Relaxed crystal structures

CdThMo3O12 (P63/m), relaxed in HSE06:
{"group": "P6_3/m", "cell": {"a": 9.986, "c": 6.35}, "sites": [["Cd", "2b", 0, 0, 0], ["Th", "2c", "1/3", "2/3", 0.25], ["Mo", "6h", 0.3863, 0.096, 0.25], ["O", "6h", 0.0584, 0.4786, 0.25], ["O", "6h", 0.1837, 0.0327, 0.25], ["O", "12i", 0.2077, 0.7361, 0.5266]]}

SrMo2O4(AsO4)2 (P21/c), relaxed in HSE06:
{"group": "P2_1/c", "cell": {"a": 6.572, "b": 6.94, "c": 10.57, "beta": 91.4}, "sites": [["Sr", "2a", 0, 0, 0], ["Mo", "4e", 0.2496, 0.0451, 0.6647], ["As", "4e", 0.2442, 0.0436, 0.3461], ["O", "4e", 0.0492, 0.6148, 0.8424], ["O", "4e", 0.2141, 0.6748, 0.0971], ["O", "4e", 0.2265, 0.1841, 0.474], ["O", "4e", 0.241, 0.1518, 0.2041], ["O", "4e", 0.2512, 0.5091, 0.3204], ["O", "4e", 0.4627, 0.5856, 0.8575]]}

Pr2Mo3O12 (C2/c), relaxed in HSE06:
{"group": "C2/c", "cell": {"a": 7.543, "b": 11.917, "c": 11.934, "beta": 108.22}, "sites": [["Pr", "8f", 0.1692, 0.1234, 0.0888], ["Mo", "4e", 0, 0.8758, 0.25], ["Mo", "8f", 0.1658, 0.37, 0.5748], ["O", "8f", 0.0183, 0.4442, 0.9016], ["O", "8f", 0.0623, 0.273, 0.4637], ["O", "8f", 0.124, 0.2022, 0.8794], ["O", "8f", 0.1582, 0.0455, 0.4593], ["O", "8f", 0.1588, 0.0385, 0.7137], ["O", "8f", 0.2301, 0.1948, 0.2893]]}

Dy2Mo3O12 (P-421m), relaxed in HSE06:
{"group": "P-42_1m", "cell": {"a": 7.367, "c": 10.579}, "sites": [["Dy", "4e", 0.1874, 0.6874, 0.262], ["Mo", "2a", 0, 0, 0], ["Mo", "4e", 0.2073, 0.7073, 0.6438], ["O", "4e", 0.196, 0.696, 0.4797], ["O", "4e", 0.3726, 0.8726, 0.6913], ["O", "8f", 0.0034, 0.2263, 0.702], ["O", "8f", 0.0459, 0.8129, 0.0965]]}

MgZrMo3O12 (Pna21), relaxed in HSE06:
{"group": "Pna2_1", "cell": {"a": 9.644, "b": 9.56, "c": 13.403}, "sites": [["Mg", "4a", 0.0324, -0.0001, -0.0031], ["Zr", "4a", 0.0315, 0.4991, 0.2615], ["Mo", "4a", 0.1068, 0.1331, 0.7344], ["Mo", "4a", 0.1199, 0.6492, 0.5222], ["Mo", "4a", 0.2482, 0.2221, 0.3861], ["O", "4a", -0.0072, 0.9414, 0.1425], ["O", "4a", 0.0223, 0.5747, 0.6234], ["O", "4a", 0.0598, 0.0635, 0.8476], ["O", "4a", 0.078, 0.3179, 0.7364], ["O", "4a", 0.0659, 0.5743, 0.4075], ["O", "4a", 0.0939, 0.8268, 0.5184], ["O", "4a", 0.1327, 0.1228, 0.4529], ["O", "4a", 0.1347, 0.6097, 0.8211], ["O", "4a", 0.1569, 0.3279, 0.2983], ["O", "4a", 0.1629, 0.8292, 0.967], ["O", "4a", 0.206, 0.1168, 0.0375], ["O", "4a", 0.2134, 0.597, 0.2142]]}

MgZrMo3O12 (Pna21), relaxed in HSEsol:
{"group": "Pna2_1", "cell": {"a": 9.586, "b": 9.491, "c": 13.268}, "sites": [["Mg", "4a", 0.0333, -0.0001, -0.0031], ["Zr", "4a", 0.0321, 0.4988, 0.261], ["Mo", "4a", 0.1087, 0.1335, 0.7338], ["Mo", "4a", 0.1237, 0.6521, 0.522], ["Mo", "4a", 0.2482, 0.2238, 0.3868], ["O", "4a", -0.0064, 0.9412, 0.1427], ["O", "4a", 0.0253, 0.5773, 0.6234], ["O", "4a", 0.0646, 0.0629, 0.8483], ["O", "4a", 0.0794, 0.3189, 0.7366], ["O", "4a", 0.0719, 0.5756, 0.4063], ["O", "4a", 0.0967, 0.8302, 0.5172], ["O", "4a", 0.129, 0.1249, 0.4516], ["O", "4a", 0.131, 0.6107, 0.8249], ["O", "4a", 0.1605, 0.3288, 0.2958], ["O", "4a", 0.1672, 0.8324, 0.9701], ["O", "4a", 0.2017, 0.1217, 0.0392], ["O", "4a", 0.2118, 0.598, 0.2103]]}
